Relaxed point defects in AgLi3Y4Se2S6 (R-3m)

Each is one defect in a periodic cell, named by the atoms that it adds and removes. Nearby atoms may have rearranged, and its site needn't be the most stable one. Unless it was free, the lattice is the bulk crystal's, which may come from another functional.

S in place of one Y atom (Ag4Li12S25Se8Y15, charge -3), loosely relaxed in r2SCAN:
64
Lattice="0 9.1657 6.2842 7.9378 -4.5829 6.2842 7.9378 4.5829 -6.2842" pbc="T T T"
S 10.001 3.438 -4.566
S 7.974 6.889 -4.616
Y 3.967 2.285 -3.095
Y 6.014 5.809 -3.016
Y 11.891 2.271 -2.819
Se 7.955 4.541 -1.484
S 6.304 7.991 -1.461
Li 6.165 10.296 -0.204
Li 8.056 6.961 -0.059
Li 3.953 -0.07 0.119
Ag 0.16 0.052 0.115
Li 5.852 3.684 0.076
Ag 7.821 -0.055 0.229
Se 11.133 1.862 0.288
Li 9.48 3.73 0.285
Se 7.95 9.202 1.421
Se 3.974 2.312 1.452
S 9.599 5.782 1.5
S 9.933 -1.193 1.635
S 13.85 -1.056 1.649
S 7.838 2.351 1.618
S 3.978 9.21 1.639
S 5.877 -1.163 1.729
S 5.922 5.743 1.659
S 2.044 5.75 1.665
S 11.923 9.28 1.726
S 12.208 2.842 2.093
Ag 11.925 5.419 2.155
Y 10.025 1.302 2.97
Y 9.953 7.916 3.03
Y 7.902 11.483 3.048
Y 0.075 4.619 3.147
Y 5.953 8.031 3.096
Y 7.942 -2.268 3.165
Y 2.037 1.179 3.189
Y 5.961 1.171 3.192
Y 3.985 4.605 3.165
Y 7.861 4.609 3.207
S 9.693 10.145 4.516
S 11.895 0.024 4.589
S 7.932 6.926 4.649
S 5.962 10.315 4.616
Se 8.04 0.045 4.743
S 4.015 0.098 4.674
S 9.617 3.335 4.736
S 2.034 3.467 4.655
S 5.906 3.464 4.676
Se 11.914 6.792 4.747
Se 3.979 6.918 4.833
Ag 11.908 3.95 5.084
Li 7.876 2.395 6.195
Li 9.763 5.842 6.204
Li 10.113 -0.731 6.271
Li 2.189 5.541 6.328
Li 5.79 5.569 6.356
Li 6.094 -0.851 6.483
Li 11.96 8.642 6.467
Se 7.951 4.647 7.743
S 6.306 1.288 7.774
Y 5.962 3.412 9.384
Y 9.94 3.452 9.38
S 7.963 2.339 10.941
S 6.083 5.666 10.942
S 9.941 5.712 10.938

S in place of one Y atom (Ag4Li12S25Se8Y15, charge -5), loosely relaxed in r2SCAN:
64
Lattice="0 9.1657 6.2842 7.9378 -4.5829 6.2842 7.9378 4.5829 -6.2842" pbc="T T T"
S 6.009 3.437 -4.622
S 9.884 3.432 -4.625
S 7.946 6.82 -4.65
Y 5.972 5.707 -3.104
Y 9.909 5.703 -3.107
S 5.835 1.225 -1.662
S 10.043 1.211 -1.66
Se 7.938 4.55 -1.415
Li 5.68 3.608 -0.065
Li 10.21 3.631 -0.052
Li 2.083 3.589 -0.008
Li 5.788 9.928 0.046
Li 10.099 9.934 0.047
Ag 7.934 13.558 -0.017
Ag 7.943 0.779 0.339
Li 7.944 5.077 1.317
S 5.545 5.772 1.352
S 10.346 5.77 1.357
Se 7.943 9.179 1.449
Se 3.944 2.235 1.453
Se 11.947 2.24 1.454
S 1.951 5.69 1.611
S 13.94 5.686 1.619
S 5.92 -1.092 1.715
S 9.964 -1.093 1.709
S 4.085 9.096 1.705
S 11.798 9.094 1.71
S 7.939 2.565 1.863
Y 9.887 1.217 3.146
Y 4.049 4.558 3.136
Y 11.837 4.558 3.144
Y 2.056 7.986 3.065
Y 13.832 7.985 3.07
Y 5.996 1.217 3.151
Y 6.172 7.792 3.208
Y 9.71 7.797 3.213
Y 7.945 11.369 3.218
S 7.94 5.736 3.496
S 1.96 3.479 4.542
S 13.93 3.484 4.543
S 3.99 -0.086 4.587
S 11.887 -0.089 4.584
S 5.835 3.331 4.74
S 10.05 3.329 4.746
Se 7.938 -0.033 4.82
Se 4.005 6.821 4.856
Se 11.876 6.822 4.86
S 7.935 7.939 5.294
Li 6.529 5.646 5.556
Li 9.32 5.654 5.573
Ag 12.017 2.366 5.946
Ag 3.893 2.415 6.007
Li 7.968 2.368 6.136
Li 4.377 9.139 6.245
Li 11.506 9.143 6.242
Li 5.827 -0.918 6.29
Se 7.944 4.573 7.663
Y 3.977 6.82 9.337
Y 11.904 6.82 9.329
Y 7.944 6.87 9.338
Y 7.948 0.006 9.372
S 7.945 2.318 10.832
S 5.99 5.689 10.846
S 9.894 5.691 10.851

S in place of one Y atom (Ag4Li12S25Se8Y15, charge -2, atomic moments summing to 0.7 μB), loosely relaxed in r2SCAN:
64
Lattice="0 9.1657 6.2842 7.9378 -4.5829 6.2842 7.9378 4.5829 -6.2842" pbc="T T T"
S 10.001 3.438 -4.578
S 7.974 6.904 -4.63
Y 3.97 2.305 -3.114
Y 6.025 5.816 -3.04
Y 11.895 2.282 -2.853
Se 7.952 4.55 -1.501
S 6.29 7.989 -1.468
Li 6.182 10.311 -0.203
Li 8.044 6.959 -0.067
Li 3.957 -0.061 0.097
Ag 0.208 0.087 0.122
Li 5.863 3.675 0.066
Ag 7.817 -0.033 0.296
Se 11.107 1.909 0.275
Li 9.441 3.743 0.278
Se 3.974 2.32 1.427
Se 7.954 9.193 1.43
S 9.661 5.752 1.532
S 13.852 -1.061 1.615
S 7.823 2.365 1.614
S 2.037 5.753 1.648
S 3.982 9.203 1.629
S 5.876 -1.162 1.711
S 5.927 5.743 1.653
S 11.924 9.246 1.713
S 12.208 2.853 2.059
Ag 11.934 5.348 2.385
Y 10.005 1.311 2.967
Y 9.94 7.94 3.027
Y 7.9 11.479 3.045
Y 7.949 -2.269 3.145
Y 5.948 8.029 3.109
Y 2.054 1.188 3.175
Y 5.94 1.178 3.186
Y 0.08 4.609 3.159
Y 3.978 4.599 3.159
Y 7.852 4.608 3.215
S 9.702 10.153 4.517
S 11.895 0.055 4.568
S 7.932 6.918 4.643
S 5.951 10.328 4.601
Se 8.03 0.043 4.724
S 4.014 0.108 4.671
S 9.622 3.353 4.724
S 2.033 3.465 4.661
S 5.9 3.466 4.683
Se 11.921 6.756 4.717
Se 3.976 6.906 4.832
Ag 11.903 3.767 5.373
Li 10.11 -0.742 6.248
Li 7.898 2.382 6.189
Li 9.737 5.849 6.194
Li 2.182 5.554 6.331
Li 6.086 -0.859 6.436
Li 5.792 5.575 6.358
Li 11.987 8.708 6.416
Se 7.953 4.632 7.737
S 6.255 1.253 7.811
S 9.949 7.979 7.877
Y 5.977 3.441 9.382
Y 9.947 3.448 9.389
S 7.966 2.333 10.935
S 6.074 5.686 10.937
S 9.951 5.726 10.913

S in place of one Y atom (Ag4Li12S25Se8Y15, charge -4, atomic moments summing to 0.7 μB), loosely relaxed in r2SCAN:
64
Lattice="0 9.1657 6.2842 7.9378 -4.5829 6.2842 7.9378 4.5829 -6.2842" pbc="T T T"
S 7.946 6.828 -4.657
S 5.99 3.434 -4.635
S 9.899 3.433 -4.637
Y 5.974 5.714 -3.107
Y 9.908 5.713 -3.108
Se 7.937 4.535 -1.42
Li 5.69 3.608 -0.057
Li 10.193 3.62 -0.052
Li 2.064 3.575 0.005
Li 13.779 3.642 0.011
Li 5.8 9.959 0.025
Li 10.088 9.963 0.025
Ag 7.93 13.565 -0.011
Ag 7.947 0.724 0.217
Li 7.943 5.079 1.336
S 5.585 5.762 1.376
S 10.303 5.756 1.379
Se 7.942 9.171 1.444
Se 3.947 2.242 1.454
Se 11.94 2.244 1.454
S 1.955 5.698 1.614
S 13.935 5.696 1.617
S 5.946 -1.077 1.684
S 9.941 -1.076 1.683
S 4.065 9.121 1.69
S 11.82 9.122 1.691
S 7.937 2.524 1.822
Y 4.025 4.552 3.137
Y 11.863 4.555 3.142
Y 6.109 7.825 3.148
Y 9.778 7.827 3.143
Y 2.046 7.989 3.075
Y 13.84 7.987 3.078
Y 5.985 1.217 3.161
Y 9.894 1.219 3.161
Y 7.944 11.395 3.165
S 7.931 5.813 3.64
S 1.952 3.483 4.547
S 13.935 3.483 4.547
S 3.982 -0.082 4.597
S 11.893 -0.085 4.592
S 5.874 10.36 4.623
S 10.006 10.351 4.621
S 5.824 3.332 4.74
S 10.059 3.335 4.742
Se 7.937 -0.017 4.826
Se 4.015 6.83 4.848
Se 11.865 6.83 4.849
S 7.954 7.8 5.181
Li 6.423 5.575 5.667
Li 9.461 5.595 5.672
Ag 3.871 2.406 6.015
Ag 12.029 2.357 5.964
Li 7.964 2.375 6.14
Li 4.316 9.143 6.253
Li 11.563 9.149 6.251
Se 7.945 4.587 7.681
Y 3.986 6.842 9.347
Y 11.899 6.837 9.344
Y 7.945 0.012 9.368
Y 7.944 6.882 9.366
S 7.943 2.321 10.843
S 5.976 5.698 10.853
S 9.905 5.698 10.859

Se in place of one Li atom (Ag4Li11S24Se9Y16, charge +1), relaxed in r2SCAN:
64
Lattice="0 9.1657 6.2842 7.9378 -4.5829 6.2842 7.9378 4.5829 -6.2842" pbc="T T T"
S 9.514 3.64 -4.856
S 5.971 3.434 -4.611
S 7.919 6.93 -4.644
Y 5.956 5.741 -3.135
Y 9.886 5.831 -3.091
Y 7.856 2.251 -3.007
Se 7.944 4.597 -1.44
Ag 11.914 6.761 -0.057
Li 9.839 9.952 -0.082
Li 2 3.359 -0.032
Li 5.914 3.354 -0.034
Li 9.928 3.452 0.026
Li 7.831 6.91 0.006
Li 5.938 10.335 0.035
Li 11.877 -0.03 0.092
Se 3.96 2.275 1.491
Se 11.915 2.315 1.469
Se 7.93 9.187 1.503
S 9.967 -1.12 1.635
S 7.954 2.331 1.636
S 13.874 5.744 1.619
S 9.925 5.752 1.629
S 11.901 9.165 1.611
S 6.205 -1.064 1.678
S 2.026 5.765 1.671
S 5.909 5.772 1.696
S 3.987 9.165 1.652
Y 11.907 -2.281 3.142
Y 3.969 4.51 3.095
Y 7.944 4.61 3.12
Y 8.005 -2.276 3.197
Y 5.997 1.171 3.172
Y 9.936 1.169 3.15
Y 11.898 4.594 3.16
Y 9.934 8.024 3.161
Y 5.974 8.067 3.165
S 3.935 -0.02 4.554
S 9.974 10.366 4.61
S 11.916 -0.001 4.667
S 1.956 3.47 4.663
S 5.957 3.472 4.66
S 9.896 3.473 4.661
S 13.909 3.468 4.661
S 7.933 6.88 4.665
S 5.934 10.31 4.689
Se 11.917 6.893 4.841
Se 7.967 0.031 4.872
Se 3.899 6.83 4.87
Ag 11.897 2.309 6.13
Li 6.088 5.562 6.2
Ag 7.995 9.216 6.166
Li 8.018 2.333 6.262
Li 9.931 5.772 6.298
Li 6.031 -1.14 6.379
Se 3.654 8.233 6.887
Se 7.935 4.611 7.751
Y 7.916 0.038 9.385
Y 5.952 3.438 9.421
Y 9.884 3.496 9.383
Y 4.049 6.849 9.378
S 7.943 2.279 10.92
S 5.923 5.76 10.912
S 9.946 5.755 10.922
Ag 7.836 4.654 12.22

Se in place of one Li atom (Ag4Li11S24Se9Y16, charge +3), loosely relaxed in r2SCAN:
64
Lattice="0 9.1657 6.2842 7.9378 -4.5829 6.2842 7.9378 4.5829 -6.2842" pbc="T T T"
S 5.95 3.385 -4.622
S 7.96 6.85 -4.64
Y 11.854 2.278 -3.094
Y 9.885 5.734 -3.059
Se 7.909 4.522 -1.468
Se 4.336 0.014 -0.004
Ag 8.298 0.042 0.027
Li 9.915 3.485 0.047
Li 7.937 6.858 -0.022
Li 9.901 10.219 -0.044
Li 13.869 3.478 0.064
Li 5.975 3.615 0.076
Ag 11.901 6.833 0.234
S 5.79 -0.985 1.44
Se 3.98 2.24 1.427
Se 11.89 2.271 1.463
Se 7.923 9.188 1.452
S 2.042 -1.096 1.595
S 2.022 5.691 1.623
S 5.934 5.675 1.609
S 9.893 5.716 1.611
S 13.911 5.721 1.614
S 3.979 9.166 1.623
S 11.901 9.214 1.62
S 9.882 -1.18 1.668
S 7.883 2.267 1.656
Y 5.967 7.944 2.996
Y 8.058 11.534 2.999
Y 13.877 1.151 3.149
Y 3.974 4.586 3.143
Y 7.945 4.583 3.145
Y 11.907 4.575 3.138
Y 15.866 4.577 3.133
Y 9.911 8.011 3.118
Y 9.917 1.16 3.163
Y 8.054 -2.375 3.274
Y 5.967 1.222 3.294
S 2.013 3.467 4.645
S 7.884 6.902 4.628
S 9.875 10.339 4.61
S 11.9 -0.052 4.657
S 3.974 -0.004 4.656
S 13.908 3.438 4.664
S 5.924 3.49 4.677
S 9.887 3.453 4.67
S 2.036 10.257 4.678
Se 7.918 -0.027 4.824
Se 3.966 6.92 4.846
Se 11.887 6.89 4.81
S 5.787 10.163 4.84
Ag 11.895 2.33 6.042
Li 5.966 5.547 6.205
Li 9.913 5.688 6.227
Li 13.866 5.674 6.218
Ag 15.63 9.127 6.242
Li 9.891 -1.052 6.328
Li 7.943 2.299 6.3
Li 11.899 9.166 6.278
Se 7.916 4.639 7.741
Y 9.886 3.423 9.328
Y 5.946 3.433 9.407
Y 11.857 6.887 9.363
S 7.957 2.3 10.908
S 5.936 5.784 10.894

Se in place of one Li atom (Ag4Li11S24Se9Y16, charge -1), loosely relaxed in r2SCAN:
64
Lattice="0 9.1657 6.2842 7.9378 -4.5829 6.2842 7.9378 4.5829 -6.2842" pbc="T T T"
S 8.872 3.666 -4.877
S 5.869 3.398 -4.585
Y 5.997 5.722 -3.174
Y 3.962 2.298 -3.093
Y 12.018 2.252 -3.032
Y 7.816 2.207 -2.93
Se 7.98 4.623 -1.445
Li 2.032 3.534 0.032
Li 10 3.606 0.018
Li 7.94 6.887 -0.014
Li 11.872 -0.084 0.132
Li 5.938 3.628 0.058
Li 5.973 10.382 0.081
Ag 4.03 6.863 0.166
Se 4.054 2.404 1.411
Se 11.929 2.302 1.453
Se 7.968 9.18 1.484
S 9.961 -1.131 1.624
S 7.983 2.31 1.624
S 1.993 5.722 1.587
S 6.041 5.729 1.605
S 9.965 5.729 1.649
S 13.893 5.71 1.617
S 3.997 9.188 1.615
S 11.932 9.163 1.644
S 6.081 -1.201 1.67
Y 2.013 1.085 2.96
Y 5.96 1.142 3.074
Y 9.945 1.157 3.138
Y 0.024 4.552 3.113
Y 3.996 4.557 3.119
Y 7.976 4.58 3.146
Y 2.032 8.001 3.123
Y 5.964 8 3.139
Y 9.939 8.024 3.136
Y 8 -2.29 3.152
Y 11.934 4.566 3.169
S 1.991 3.388 4.607
S 6.009 3.42 4.639
S 13.921 3.426 4.647
S 9.953 10.336 4.636
S 3.974 0.017 4.654
S 11.928 0.036 4.653
S 9.939 3.445 4.659
Se 4.014 6.81 4.717
S 7.972 6.869 4.658
S 5.869 10.249 4.698
Se 7.949 0.022 4.804
Se 11.936 6.886 4.818
Ag 4.021 2.339 6.164
Li 2.094 5.475 6.157
Ag 7.772 9.198 6.222
Li 7.981 2.299 6.251
Li 9.969 5.728 6.302
Li 5.998 5.813 6.291
Li 5.996 -1.014 6.378
Se 3.115 8.318 7.429
Se 7.97 4.574 7.739
S 7.916 -2.202 7.874
Y 5.986 3.406 9.387
S 7.959 2.212 10.868
S 9.963 5.741 10.889
S 5.952 5.708 10.963
Ag 7.942 4.609 11.874

Se in place of one Li atom (Ag4Li11S24Se9Y16, charge -3), loosely relaxed in r2SCAN:
64
Lattice="0 9.1657 6.2842 7.9378 -4.5829 6.2842 7.9378 4.5829 -6.2842" pbc="T T T"
Y 3.966 2.183 -2.796
S 6.44 1.45 -1.617
Se 7.984 4.652 -1.521
S 7.907 11.433 -1.534
Li 9.905 3.313 -0.137
Li 11.893 -0.015 0.031
Li 6.159 3.345 -0.009
Li 7.89 6.875 0.017
Li 9.896 10.061 -0.033
Ag 0.158 -0.016 0.161
Ag 7.783 -0.045 0.151
Ag 3.984 6.847 0.244
Li 5.794 10.239 0.168
Se 3.972 2.27 1.405
Se 11.911 2.313 1.454
Se 7.883 9.096 1.508
S 2.065 -1.104 1.59
S 5.863 -1.081 1.591
S 10.011 -1.118 1.636
S 13.801 -1.12 1.641
S 7.982 2.356 1.629
S 15.826 2.354 1.624
S 6.028 5.822 1.66
S 9.923 5.772 1.655
S 13.897 5.77 1.663
S 11.908 9.089 1.671
S 3.966 9.203 1.697
Y 3.965 4.577 2.904
Y 7.997 11.537 2.903
Y 9.929 1.147 3.148
Y 2.007 1.173 3.071
Y 5.927 1.175 3.084
Y 11.905 4.617 3.12
Y 13.879 1.143 3.153
Y 7.949 4.629 3.161
Y 9.889 8.047 3.205
Y 13.923 8.047 3.205
Y 2.091 8.12 3.528
Y 5.841 8.119 3.53
S 3.961 -0.002 4.626
S 1.927 3.403 4.606
S 6.002 3.403 4.612
S 9.944 3.457 4.639
S 13.862 3.457 4.64
S 9.975 10.358 4.608
S 9.427 -3.121 4.654
S 11.901 0.071 4.703
S 7.969 6.848 4.75
Se 7.886 0.067 4.763
Se 11.905 6.869 4.844
Se 3.971 6.305 4.889
Se 3.964 9.206 5.214
Ag 3.945 2.366 6.035
Li 6.001 -1.298 6.156
Li 5.95 5.392 6.234
Li 9.744 -1.218 6.262
Li 7.99 2.279 6.31
Li 10.075 5.629 6.435
Se 7.993 4.513 7.787
S 9.851 1.245 7.942
Y 7.865 6.959 9.169
Y 7.929 0.043 9.446
Y 3.97 6.874 9.358
S 5.899 5.776 10.889

Se in place of one Li atom (Ag4Li11S24Se9Y16, charge +2, atomic moments summing to 0.7 μB), loosely relaxed in r2SCAN:
64
Lattice="0 9.1657 6.2842 7.9378 -4.5829 6.2842 7.9378 4.5829 -6.2842" pbc="T T T"
S 5.979 3.432 -4.617
S 7.932 6.9 -4.641
Y 5.939 5.747 -3.114
Y 9.891 5.837 -3.064
Y 7.832 2.232 -3.005
Se 7.948 4.585 -1.456
Ag 15.659 0.084 -0.068
Li 2.008 3.393 -0.052
Li 9.873 9.944 -0.058
Ag 8.06 0.039 -0.036
Li 5.941 3.336 -0.031
Li 9.918 3.434 0.028
Ag 11.909 6.765 -0.012
Li 7.836 6.899 0.021
Li 11.875 -0.049 0.098
S 9.652 12.744 1.375
Se 3.957 2.248 1.467
Se 11.916 2.309 1.466
Se 7.93 9.2 1.487
S 6.128 -1.091 1.642
S 9.96 -1.128 1.625
S 7.942 2.318 1.632
S 13.885 5.735 1.611
S 9.919 5.754 1.623
S 11.901 9.217 1.602
S 2.02 5.75 1.667
S 5.906 5.766 1.686
S 3.984 9.169 1.664
Y 9.938 1.167 3.147
Y 3.967 4.498 3.072
Y 7.942 4.614 3.126
Y 9.936 8.032 3.147
Y 5.991 8.06 3.136
Y 8.006 -2.283 3.166
Y 11.894 -2.288 3.157
Y 5.994 1.182 3.186
Y 11.898 4.597 3.152
S 3.938 -0.019 4.558
S 5.94 3.476 4.65
S 9.962 10.381 4.602
S 11.906 -0.012 4.672
S 1.968 3.476 4.659
S 9.9 3.466 4.654
S 13.909 3.47 4.662
S 7.937 6.894 4.656
S 5.933 10.299 4.694
Se 7.957 0.014 4.845
Se 11.915 6.899 4.825
Se 3.911 6.865 4.904
Ag 11.899 2.297 6.174
Li 6.07 5.55 6.206
Li 8.026 2.324 6.252
Li 9.929 5.75 6.262
Li 13.868 5.723 6.285
Li 6.03 -1.116 6.389
Se 3.681 8.475 6.72
Se 7.933 4.608 7.725
Y 7.915 0.043 9.404
Y 5.946 3.433 9.398
Y 9.87 3.484 9.356
Y 4.063 6.842 9.435
S 7.937 2.311 10.913
S 5.954 5.749 10.913
S 9.909 5.737 10.922

Se in place of one Li atom (Ag4Li11S24Se9Y16, charge -2, atomic moments summing to 0.7 μB), relaxed in r2SCAN:
64
Lattice="0 9.1657 6.2842 7.9378 -4.5829 6.2842 7.9378 4.5829 -6.2842" pbc="T T T"
Y 3.969 2.203 -2.853
S 6.319 1.464 -1.617
Se 7.982 4.661 -1.512
S 7.921 11.448 -1.548
Li 9.903 3.33 -0.121
Li 6.144 3.389 -0.004
Li 7.893 6.876 0.018
Li 9.859 10.044 -0.023
Ag 0.149 -0.013 0.143
Ag 7.782 -0.037 0.13
Li 11.898 -0.027 0.06
Li 5.808 10.255 0.14
Ag 3.978 6.838 0.2
Se 3.97 2.272 1.37
Se 11.908 2.317 1.455
Se 7.889 9.117 1.505
S 2.042 -1.114 1.604
S 5.896 -1.1 1.625
S 10.012 -1.129 1.649
S 13.799 -1.127 1.647
S 7.972 2.354 1.626
S 15.832 2.354 1.618
S 6.019 5.821 1.65
S 9.918 5.777 1.656
S 13.899 5.776 1.659
S 11.908 9.113 1.672
S 3.964 9.208 1.693
Y 3.964 4.562 2.904
Y 7.992 11.54 2.952
Y 2 1.168 3.066
Y 5.935 1.17 3.087
Y 9.926 1.153 3.147
Y 11.907 4.622 3.121
Y 13.879 1.153 3.15
Y 7.951 4.625 3.161
Y 15.861 4.625 3.157
Y 9.903 8.048 3.204
Y 13.913 8.047 3.204
Y 5.888 8.094 3.416
Y 2.065 8.112 3.451
S 3.959 0.01 4.622
S 1.954 3.422 4.595
S 5.964 3.43 4.599
S 9.936 3.465 4.644
S 13.867 3.464 4.646
S 9.946 10.36 4.623
S 9.547 -3.149 4.666
S 11.899 0.061 4.689
S 7.95 6.867 4.735
Se 7.89 0.075 4.78
Se 11.902 6.876 4.847
Se 3.934 6.353 4.893
Se 4.042 8.943 5.267
Ag 3.948 2.316 6.075
Li 5.998 -1.284 6.175
Li 9.752 -1.198 6.26
Li 7.995 2.284 6.324
Li 5.959 5.409 6.262
Li 10.058 5.646 6.414
Se 7.991 4.533 7.794
S 9.86 1.254 7.94
Y 7.883 6.956 9.239
Y 3.969 6.878 9.387
S 5.918 5.774 10.909

Se in place of one Ag atom (Ag3Li12S24Se9Y16, charge +3), loosely relaxed in r2SCAN:
64
Lattice="0 9.1657 6.2842 7.9378 -4.5829 6.2842 7.9378 4.5829 -6.2842" pbc="T T T"
S 9.703 3.56 -4.851
S 6.015 3.473 -4.664
S 7.936 6.803 -4.662
Y 11.999 2.243 -3.064
Y 5.928 5.742 -3.059
Y 7.889 2.256 -3.034
Y 9.928 5.784 -3.034
Se 7.937 4.581 -1.43
Li 4.301 0.006 -0.004
Ag 7.975 -0.001 0.025
Li 11.781 0.016 -0.002
Li 13.81 3.546 0.007
Li 10.081 10.024 -0.003
Li 5.964 3.461 0.079
Li 9.889 3.453 0.074
Li 7.921 6.849 0.083
Ag 11.933 6.85 0.053
Se 3.933 2.276 1.474
Se 11.919 2.284 1.484
Se 7.933 9.208 1.47
S 5.892 -1.147 1.61
S 7.929 2.29 1.624
S 1.945 5.704 1.631
S 5.947 5.728 1.618
S 9.922 5.734 1.623
S 3.969 9.212 1.634
S 11.876 9.218 1.616
S 9.95 -1.185 1.653
S 13.938 5.72 1.653
Y 12.012 -2.224 3.053
Y 5.949 1.166 3.148
Y 9.901 1.153 3.148
Y 15.871 4.457 3.057
Y 3.988 4.585 3.143
Y 7.939 4.584 3.142
Y 11.89 4.59 3.15
Y 5.965 7.998 3.138
Y 9.888 8.009 3.145
S 3.945 -0.038 4.629
S 9.944 10.348 4.627
S 11.884 -0.05 4.665
S 5.941 3.44 4.666
S 9.917 3.438 4.667
S 1.949 3.483 4.662
S 13.923 3.479 4.666
S 7.926 6.879 4.669
S 5.89 10.314 4.661
Se 7.924 -0.031 4.808
Se 3.914 6.907 4.798
Se 11.923 6.903 4.804
Li 7.924 2.322 6.198
Ag 11.922 2.274 6.236
Li 5.973 5.714 6.186
Li 9.889 5.719 6.203
Se 0.308 8.993 6.164
Li 10.003 -0.936 6.322
Li 13.76 5.579 6.323
Se 7.934 4.585 7.716
Y 9.967 3.408 9.259
Y 5.894 3.453 9.318
Y 7.888 6.921 9.321
S 5.995 5.699 10.925
S 7.96 2.552 11.101
S 9.704 5.575 11.095

Se in place of one Ag atom (Ag3Li12S24Se9Y16, charge +1), loosely relaxed in r2SCAN:
64
Lattice="0 9.1657 6.2842 7.9378 -4.5829 6.2842 7.9378 4.5829 -6.2842" pbc="T T T"
S 7.962 6.89 -4.614
S 5.975 1.216 -1.665
Se 7.936 4.595 -1.475
Li 4.027 0.078 -0.002
Li 11.711 0.084 -0.036
Li 6.004 3.395 -0.008
Li 9.869 3.426 0.028
Ag 7.828 0.028 0.068
Ag 3.875 6.523 0.055
Ag 12.02 6.713 0.092
Li 7.956 6.825 0.099
Se 7.909 12.634 0.376
Se 11.922 2.345 1.453
Se 3.97 2.354 1.467
Se 7.936 9.157 1.453
S 5.927 -1.09 1.609
S 9.96 -1.096 1.597
S 13.809 -0.977 1.575
S 7.952 2.337 1.627
S 5.981 5.779 1.626
S 9.9 5.777 1.618
S 4.004 9.214 1.612
S 11.871 9.234 1.606
S 2.122 -0.953 1.672
Y 7.937 -2.241 3.091
Y 5.963 1.199 3.144
Y 9.941 1.189 3.141
Y 3.988 4.646 3.113
Y 11.905 4.644 3.096
Y 7.965 11.457 3.105
Y 4.024 -2.266 3.19
Y 11.859 -2.285 3.154
Y 13.907 1.27 3.195
Y 7.94 4.601 3.161
Y 5.966 8.048 3.165
Y 9.912 8.049 3.156
Y 2.02 1.256 3.251
S 11.957 0.008 4.598
S 9.949 3.486 4.639
S 9.912 10.363 4.633
S 3.993 0.03 4.668
S 1.995 3.534 4.674
S 5.942 3.49 4.654
S 13.878 3.511 4.651
S 7.944 6.901 4.664
Se 7.955 0.023 4.81
Se 3.934 6.938 4.816
Se 11.929 6.929 4.798
Li 6.029 -1.319 6.209
Li 5.976 5.782 6.22
Li 9.899 5.765 6.203
Li 9.73 -1.465 6.277
Li 7.934 2.313 6.279
Li 2.217 5.387 6.269
Li 13.644 5.369 6.251
Se 7.944 4.633 7.694
S 6.011 1.211 7.925
S 9.879 1.215 7.948
Y 5.902 3.546 9.335
Y 9.962 3.537 9.348
Y 7.941 -0.026 9.398
S 7.893 2.37 10.863
S 5.979 5.764 10.896
S 9.915 5.757 10.895

Se in place of one Ag atom (Ag3Li12S24Se9Y16, charge +2, atomic moments summing to 0.7 μB), loosely relaxed in r2SCAN:
64
Lattice="0 9.1657 6.2842 7.9378 -4.5829 6.2842 7.9378 4.5829 -6.2842" pbc="T T T"
S 5.956 3.45 -4.619
S 9.823 3.492 -4.592
S 7.931 6.863 -4.622
Y 4.023 2.324 -3.178
Y 7.934 9.096 -3.181
Y 11.918 2.282 -3.112
Y 5.931 5.742 -3.089
Y 7.847 2.28 -3.019
Y 9.887 5.81 -3.016
S 9.909 1.197 -1.632
S 11.858 4.565 -1.629
Se 7.901 4.602 -1.398
Li 4.397 0.019 0.011
Li 12.13 0.021 -0.001
Li 13.977 3.227 -0.01
Li 9.907 3.451 0.035
Li 10.12 9.93 0.012
Ag 8.231 0.06 0.084
Li 5.918 3.481 0.078
Ag 11.992 6.606 0.095
Li 7.872 6.886 0.072
Se 3.906 2.28 1.478
Se 11.902 2.293 1.489
Se 7.915 9.224 1.478
S 5.875 -1.104 1.61
S 7.9 2.293 1.643
S 5.933 5.741 1.631
S 9.899 5.76 1.643
S 11.835 9.212 1.609
S 9.921 -1.186 1.672
S 13.927 5.752 1.674
Y 3.959 4.599 3.133
Y 7.921 4.588 3.142
Y 5.931 8.021 3.133
Y 5.911 1.188 3.173
Y 9.89 1.16 3.154
Y 11.88 4.601 3.153
Y 9.867 8.037 3.172
S 11.864 -0.04 4.675
S 1.955 3.501 4.682
S 5.914 3.472 4.669
S 9.892 3.455 4.666
S 13.903 3.493 4.677
S 7.89 6.887 4.665
S 5.884 10.304 4.683
Se 7.894 -0.016 4.81
Se 3.873 6.928 4.794
Se 11.898 6.917 4.81
Ag 11.944 2.261 6.002
Se 0.707 8.76 6.002
Li 7.879 2.311 6.228
Li 5.946 5.735 6.168
Li 9.873 5.766 6.224
Li 9.892 -0.979 6.386
Li 13.727 5.666 6.388
Se 7.898 4.605 7.696
S 9.882 1.123 7.879
S 11.908 4.63 7.877
Y 9.958 3.42 9.198
Y 5.849 3.506 9.318
Y 7.827 6.93 9.314
S 7.897 2.44 10.936
S 5.932 5.742 10.894
S 9.771 5.696 10.932
